Relaxed structures from a DFT study of an ordered monolayer of the thiol C6HF5S (R-SH → RS* + ½ H2, R = pentafluorophenyl) on bare Au(111)

They can include metastable forms, forms that only their symmetry keeps from distorting, and reference structures, such as a clean host or a free molecule. Many lattices were held, and may come from another functional. Learned potentials proposed many of the starting structures, and made any amorphous part.

A slab (28 Au, 12 C, 10 F and 2 S atoms), relaxed in rev-vdW-DF2 with the first 14 atoms held:
52
Lattice="-2.8994 10.0437 0 -4.3491 -2.5109 0 0 0 36" pbc="T T F"
Au -4.349 -0.837 1
Au -1.45 -0.837 1
Au -2.899 1.674 1
Au -4.349 4.185 1
Au -1.45 4.185 1
Au -5.799 6.696 1
Au -2.899 6.696 1
Au -2.899 -1.674 3.367
Au -4.349 0.837 3.367
Au -1.45 0.837 3.367
Au -5.799 3.348 3.367
Au -2.899 3.348 3.367
Au -4.349 5.859 3.367
Au -2.899 8.37 3.367
Au -4.364 2.511 5.694
Au -5.824 5.049 5.717
Au -4.344 -2.469 5.762
Au -2.862 -0.013 5.8
Au -1.422 2.535 5.786
Au -2.899 5.04 5.758
Au -4.3 7.568 5.841
Au -4.447 4.169 8.016
Au -2.987 1.762 8.065
Au -5.753 6.664 8.135
Au -4.17 -0.792 8.195
Au -1.455 4.121 8.208
Au -2.896 6.68 8.337
Au -4.236 9.112 8.288
S -1.143 0.822 10.069
S -2.597 4.994 10.257
F -5.584 5.159 11.029
F -3.754 0.19 11.625
C -0.27 0.478 11.567
C -1.608 5.395 11.657
F -3.97 8.273 11.669
C -5.431 4.154 11.924
C -3.942 -1.005 12.234
C -3.321 9.309 12.253
F -2.011 3.197 12.502
C -1.483 4.436 12.675
C -4.791 4.443 13.123
F -4.29 5.679 13.348
C -3.461 -1.155 13.529
C -2.858 9.145 13.554
C -5.223 2.203 13.892
F -2.809 -0.142 14.14
C -4.685 3.47 14.114
C -6.546 7.68 14.197
F -3.062 7.985 14.213
F -5.159 1.263 14.856
F -4.066 3.756 15.273
F -6.082 7.516 15.445

A slab (28 Au, 12 C, 10 F and 2 S atoms), relaxed in rev-vdW-DF2 with the first 14 atoms held:
52
Lattice="-7.2484 2.5109 0 -5.7987 -5.0219 0 0 0 36" pbc="T T F"
Au -8.698 -3.348 1
Au -5.799 -3.348 1
Au -10.148 -0.837 1
Au -7.248 -0.837 1
Au -4.349 -0.837 1
Au -1.45 -0.837 1
Au -5.799 1.674 1
Au -7.248 -4.185 3.367
Au -11.598 -1.674 3.367
Au -8.698 -1.674 3.367
Au -5.799 -1.674 3.367
Au -2.899 -1.674 3.367
Au -7.248 0.837 3.367
Au -4.349 0.837 3.367
Au -13.012 -2.496 5.705
Au -5.789 -0.051 5.693
Au -8.718 -0.025 5.736
Au -7.249 -2.559 5.82
Au -10.132 -2.504 5.76
Au -4.346 -2.506 5.828
Au -2.905 -0.007 5.757
Au -1.349 -0.818 8.045
Au -5.796 1.566 8.009
Au -8.706 -3.273 8.225
Au -4.353 -0.853 8.213
Au -7.224 -0.832 8.153
Au -10.012 -0.726 8.222
Au -5.854 -3.314 8.256
S -11.492 -1.526 10.051
S -3.306 0.283 10.22
F -6.111 -0.654 11.107
F -9.34 0.251 11.361
C -4.326 0.885 11.522
C -4.287 -3.175 11.59
C -5.542 0.291 11.893
F -6.371 -4.224 12.041
F -8.47 -2.509 12.071
C -3.234 -2.385 12.073
C -5.39 -3.381 12.432
C -9.594 -3.178 12.402
C -6.17 0.586 13.1
C -3.322 -1.752 13.312
F -7.292 -0.064 13.461
C -10.194 -2.886 13.622
C -5.482 -2.781 13.682
F -2.335 -0.943 13.745
C -5.591 1.507 13.974
C -4.446 -1.949 14.114
F -6.548 -2.999 14.474
F -9.645 -1.979 14.456
F -6.186 1.796 15.143
F -4.533 -1.335 15.308

A slab (28 Au, 12 C, 10 F and 2 S atoms), relaxed in rev-vdW-DF2 with the first 14 atoms held:
52
Lattice="-7.2484 2.5109 0 -5.7987 -5.0219 0 0 0 36" pbc="T T F"
Au -8.698 -3.348 1
Au -5.799 -3.348 1
Au -10.148 -0.837 1
Au -7.248 -0.837 1
Au -4.349 -0.837 1
Au -1.45 -0.837 1
Au -5.799 1.674 1
Au -7.248 -4.185 3.367
Au -11.598 -1.674 3.367
Au -8.698 -1.674 3.367
Au -5.799 -1.674 3.367
Au -2.899 -1.674 3.367
Au -7.248 0.837 3.367
Au -4.349 0.837 3.367
Au -10.128 -2.557 5.741
Au -13.001 -2.519 5.736
Au -8.688 -0.051 5.669
Au -7.24 -2.583 5.829
Au -4.384 -2.491 5.793
Au -5.788 -0.01 5.778
Au -2.897 -0.023 5.753
Au -1.405 -0.959 7.982
Au -10.1 -0.881 8.033
Au -7.225 -0.875 8.16
Au -4.363 -0.915 8.248
Au -5.738 1.614 8.19
Au -5.781 -3.386 8.281
Au -8.657 -3.333 8.264
S -3.229 0.135 10.226
S -12.694 -2.312 10.306
F -10.014 -0.703 10.754
F -5.941 -0.885 11.275
C -4.188 0.711 11.583
C -4.874 -3.874 11.684
C -3.671 -3.164 11.764
F -8.356 -2.623 12.025
C -5.35 0.067 12.033
C -9.429 -3.336 12.43
C -5.679 -3.845 12.836
F -6.81 -4.576 12.886
C -3.314 -2.429 12.888
F -2.138 -1.783 12.924
C -5.896 0.329 13.287
C -9.94 -3.086 13.699
F -6.975 -0.353 13.717
C -5.35 -3.109 13.97
C -4.161 -2.384 13.994
C -5.283 1.258 14.129
F -9.351 -2.184 14.509
F -6.167 -3.107 15.04
F -3.819 -1.666 15.079
F -5.795 1.505 15.347

A slab (32 Au, 12 C, 10 F and 2 S atoms), relaxed in rev-vdW-DF2 with the first 16 atoms held:
56
Lattice="-5.7988 10.0437 0 -4.3491 -2.5109 0 0 0 36" pbc="T T F"
Au -4.349 -0.837 1
Au -1.45 -0.837 1
Au -5.799 1.674 1
Au -2.899 1.674 1
Au -7.248 4.185 1
Au -4.349 4.185 1
Au -8.698 6.696 1
Au -5.799 6.696 1
Au -2.899 -1.674 3.367
Au -4.349 0.837 3.367
Au -1.45 0.837 3.367
Au -5.799 3.348 3.367
Au -2.899 3.348 3.367
Au -7.248 5.859 3.367
Au -4.349 5.859 3.367
Au -5.799 8.37 3.367
Au -4.365 -2.471 5.717
Au -4.321 2.507 5.745
Au -7.265 2.551 5.717
Au -7.22 7.529 5.744
Au -2.942 0.019 5.792
Au -1.461 2.515 5.768
Au -5.842 5.041 5.792
Au -4.36 7.538 5.768
Au -1.438 -0.776 8.062
Au -5.826 1.79 8.077
Au -4.342 4.246 8.061
Au -8.724 6.812 8.077
Au -4.282 -0.709 8.248
Au -2.955 1.818 8.236
Au -5.854 6.837 8.235
Au -7.184 4.311 8.25
S -1.459 1.443 10.204
S -4.362 6.463 10.208
F -3.714 3.343 11.075
F -6.613 8.369 11.08
C -5.76 0.256 11.371
C -8.66 5.278 11.373
C -2.538 3.521 11.727
C -5.435 8.546 11.729
F -3.5 -0.297 11.88
F -6.401 4.718 11.88
C -4.606 0.435 12.147
C -7.504 5.454 12.147
C -6.867 1.899 12.796
C -9.759 6.926 12.797
F -0.722 0.078 13.144
F -3.63 5.093 13.142
C -4.566 1.318 13.219
C -7.459 6.339 13.217
C -5.699 2.064 13.541
C -8.59 7.089 13.539
F -3.437 1.462 13.946
F -6.328 6.482 13.94
F -5.67 2.936 14.563
F -8.557 7.962 14.561

A slab (32 Au, 12 C, 10 F and 2 S atoms), relaxed in rev-vdW-DF2 with the first 16 atoms held:
56
Lattice="0 10.0437 0 -5.7987 0 0 0 0 36" pbc="T T F"
Au -2.899 1.674 1
Au 0 1.674 1
Au -4.349 4.185 1
Au -1.45 4.185 1
Au -2.899 6.696 1
Au 0 6.696 1
Au -4.349 9.207 1
Au -1.45 9.207 1
Au -4.349 0.837 3.367
Au -1.45 0.837 3.367
Au -2.899 3.348 3.367
Au 0 3.348 3.367
Au -4.349 5.859 3.367
Au -1.45 5.859 3.367
Au -2.899 8.37 3.367
Au 0 8.37 3.367
Au -5.773 0.001 5.742
Au -1.48 2.553 5.711
Au -5.773 5.023 5.741
Au -1.48 7.575 5.711
Au -2.92 0.076 5.8
Au -4.344 2.56 5.765
Au -2.92 5.098 5.799
Au -4.344 7.581 5.766
Au -0.079 1.671 8.028
Au -0.076 6.695 8.029
Au -1.47 4.187 8.11
Au -1.469 9.209 8.111
Au -2.895 1.646 8.237
Au -2.893 6.667 8.235
Au -4.424 4.256 8.27
Au -4.424 9.277 8.271
S -3.934 2.758 10.221
S -3.915 7.78 10.223
F -1.154 1.771 11.066
F -1.131 6.789 11.06
C -2.804 3.476 11.367
C -2.781 8.494 11.368
C -1.584 2.879 11.719
C -1.561 7.895 11.716
F -4.388 0.131 11.89
F -4.412 5.158 11.882
C -3.222 4.569 12.142
C -3.199 9.582 12.148
C -0.82 3.345 12.784
C -0.798 8.355 12.784
F -5.473 2.721 13.131
F -5.45 7.731 13.128
C -2.448 0.015 13.216
C -2.469 5.052 13.205
C -1.256 4.443 13.523
C -1.235 9.449 13.531
F -2.884 1.066 13.944
F -2.9 6.11 13.926
F -0.51 4.911 14.539
F -0.49 9.906 14.552

A slab (32 Au atoms), relaxed in rev-vdW-DF2 with the first 16 atoms held:
32
Lattice="0 10.0437 0 -5.7987 0 0 0 0 36" pbc="T T F"
Au -2.899 1.674 1
Au 0 1.674 1
Au -4.349 4.185 1
Au -1.45 4.185 1
Au -2.899 6.696 1
Au 0 6.696 1
Au -4.349 9.207 1
Au -1.45 9.207 1
Au -4.349 0.837 3.367
Au -1.45 0.837 3.367
Au -2.899 3.348 3.367
Au 0 3.348 3.367
Au -4.349 5.859 3.367
Au -1.45 5.859 3.367
Au -2.899 8.37 3.367
Au 0 8.37 3.367
Au -2.901 0.026 5.745
Au -0.001 0.026 5.746
Au -4.351 2.537 5.746
Au -1.451 2.538 5.745
Au -2.901 5.048 5.745
Au -0.001 5.048 5.746
Au -4.351 7.559 5.746
Au -1.452 7.559 5.745
Au -2.903 1.708 8.154
Au -0.004 1.707 8.154
Au -4.353 4.218 8.155
Au -1.453 4.219 8.154
Au -2.903 6.728 8.155
Au -0.004 6.73 8.154
Au -4.352 9.24 8.154
Au -1.453 9.24 8.154

A slab (32 Au, 12 C, 10 F and 2 S atoms), relaxed in rev-vdW-DF2 with the first 16 atoms held:
56
Lattice="7.2484 7.5328 0 -2.8994 5.0219 0 0 0 36" pbc="T T F"
Au 0 1.674 1
Au -1.45 4.185 1
Au 1.45 4.185 1
Au 0 6.696 1
Au 2.899 6.696 1
Au 5.799 6.696 1
Au 1.45 9.207 1
Au 4.349 9.207 1
Au 0 3.348 3.367
Au 2.899 3.348 3.367
Au -1.45 5.859 3.367
Au 1.45 5.859 3.367
Au 4.349 5.859 3.367
Au 2.899 8.37 3.367
Au 5.799 8.37 3.367
Au 4.349 10.881 3.367
Au 1.459 2.483 5.743
Au 2.852 5.03 5.727
Au 2.872 10.041 5.716
Au 5.771 10.049 5.716
Au -0.075 5.013 5.788
Au 1.431 7.515 5.764
Au 4.314 7.486 5.822
Au 7.2 7.516 5.767
Au -0.06 1.766 8.081
Au 1.429 4.211 8.06
Au 1.415 9.328 8.08
Au 4.297 9.288 8.061
Au -1.418 4.289 8.248
Au -0.083 6.814 8.219
Au 2.898 6.819 8.276
Au 5.729 6.823 8.254
S 1.388 6.34 10.203
S 4.319 11.501 10.241
F 5.114 8.577 11.033
F 2.054 3.252 11.06
C 0.089 0.266 11.407
C 1.394 7.547 11.489
C 3.173 3.3 11.823
C 6.253 8.613 11.76
F -0.582 4.616 11.923
C -1.663 5.378 12.209
F 3.555 6.793 12.152
C 2.478 7.581 12.378
C -0.96 1.907 12.878
C 3.139 4.073 12.978
F 5.217 10.19 13.209
F 2.029 4.768 13.303
C -1.61 6.191 13.336
C 2.463 8.347 13.537
C 0.185 1.953 13.672
C 1.341 9.121 13.833
F -0.504 6.218 14.11
F 3.503 8.311 14.393
F 0.225 2.753 14.751
F 4.206 4.848 14.948

A slab (32 Au atoms), relaxed in rev-vdW-DF2 with the first 16 atoms held:
32
Lattice="7.2484 7.5328 0 -2.8994 5.0219 0 0 0 36" pbc="T T F"
Au 0 1.674 1
Au -1.45 4.185 1
Au 1.45 4.185 1
Au 0 6.696 1
Au 2.899 6.696 1
Au 5.799 6.696 1
Au 1.45 9.207 1
Au 4.349 9.207 1
Au 0 3.348 3.367
Au 2.899 3.348 3.367
Au -1.45 5.859 3.367
Au 1.45 5.859 3.367
Au 4.349 5.859 3.367
Au 2.899 8.37 3.367
Au 5.799 8.37 3.367
Au 4.349 10.881 3.367
Au 1.412 2.509 5.757
Au -0.036 5.021 5.757
Au 2.861 5.02 5.756
Au 1.41 7.53 5.757
Au 4.313 7.532 5.756
Au 7.21 7.531 5.756
Au 2.861 10.043 5.758
Au 5.76 10.042 5.757
Au -0.06 1.673 8.173
Au -1.509 4.184 8.172
Au 1.39 4.182 8.175
Au -0.058 6.694 8.177
Au 2.841 6.695 8.174
Au 5.74 6.694 8.175
Au 1.391 9.203 8.175
Au 4.289 9.206 8.177

A slab (20 Au, 6 C, 5 F and 1 S atoms), relaxed in rev-vdW-DF2 with the first 10 atoms held:
32
Lattice="-1.4497 7.5328 0 -4.3491 -2.5109 0 0 0 36" pbc="T T F"
Au -4.349 -0.837 1
Au -1.45 -0.837 1
Au -2.899 1.674 1
Au -4.349 4.185 1
Au -1.45 4.185 1
Au -2.899 -1.674 3.367
Au -4.349 0.837 3.367
Au -1.45 0.837 3.367
Au -2.899 3.348 3.367
Au -1.45 5.859 3.367
Au -1.449 2.514 5.72
Au -5.777 4.988 5.719
Au -2.865 0 5.76
Au -4.298 2.485 5.773
Au -2.876 5.051 5.777
Au -4.378 -0.879 8.014
Au -4.349 4.176 8.147
Au -2.941 1.718 8.242
Au -1.441 4.149 8.152
Au -2.855 6.606 8.246
S -2.391 0.276 10.215
C -1.171 1.015 11.255
F -2.361 3.085 11.318
F -1.336 6.535 11.323
C -0.095 0.264 11.758
C -1.336 2.318 11.752
C -3.575 -1.73 12.714
C -4.824 0.341 12.706
C -3.771 -0.434 13.194
F -4.993 1.599 13.156
F -3.988 5.072 13.166
F -2.916 0.086 14.096

A slab (20 Au, 6 C, 5 F and 1 S atoms), relaxed in rev-vdW-DF2 with the first 10 atoms held:
32
Lattice="-1.4497 7.5328 0 -4.3491 -2.5109 0 0 0 36" pbc="T T F"
Au -4.349 -0.837 1
Au -1.45 -0.837 1
Au -2.899 1.674 1
Au -4.349 4.185 1
Au -1.45 4.185 1
Au -2.899 -1.674 3.367
Au -4.349 0.837 3.367
Au -1.45 0.837 3.367
Au -2.899 3.348 3.367
Au -1.45 5.859 3.367
Au -2.871 0.012 5.722
Au -5.767 5.013 5.697
Au -4.312 2.483 5.768
Au -1.439 2.514 5.816
Au -2.827 5.009 5.761
Au -4.284 -0.877 8.096
Au -1.423 -0.779 8.13
Au -4.295 4.251 8.079
Au -2.787 1.725 8.224
Au -1.469 4.316 8.296
S -4.251 1.394 10.229
F -1.336 6.582 10.975
C -3.733 2.719 11.283
C -4.461 3.89 11.532
F -1.777 1.45 11.775
C -2.517 2.563 11.968
C -3.977 4.893 12.369
F -3.233 -1.512 12.567
C -2.034 3.536 12.836
C -2.759 4.713 13.024
F -0.863 3.36 13.483
F -2.277 5.678 13.83

A slab (20 Au, 6 C, 5 F and 1 S atoms), relaxed in rev-vdW-DF2 with the first 10 atoms held:
32
Lattice="-1.4497 7.5328 0 -4.3491 -2.5109 0 0 0 36" pbc="T T F"
Au -4.349 -0.837 1
Au -1.45 -0.837 1
Au -2.899 1.674 1
Au -4.349 4.185 1
Au -1.45 4.185 1
Au -2.899 -1.674 3.367
Au -4.349 0.837 3.367
Au -1.45 0.837 3.367
Au -2.899 3.348 3.367
Au -1.45 5.859 3.367
Au -2.854 -0.019 5.696
Au -5.743 4.981 5.722
Au -4.317 2.498 5.768
Au -1.39 2.528 5.766
Au -2.862 4.97 5.815
Au -4.24 -0.922 8.129
Au -2.771 1.607 8.087
Au -2.856 6.696 8.09
Au -4.206 4.178 8.226
Au -1.3 4.029 8.278
S -5.231 3.056 10.228
F -3.744 0.41 10.977
C -3.829 2.786 11.273
C -3.238 1.541 11.531
F -3.852 5.115 11.762
C -3.307 3.896 11.956
C -2.14 1.411 12.379
F -1.574 0.209 12.586
C -2.234 3.781 12.833
C -1.638 2.536 13.032
F -1.755 4.864 13.481
F -0.575 2.421 13.851
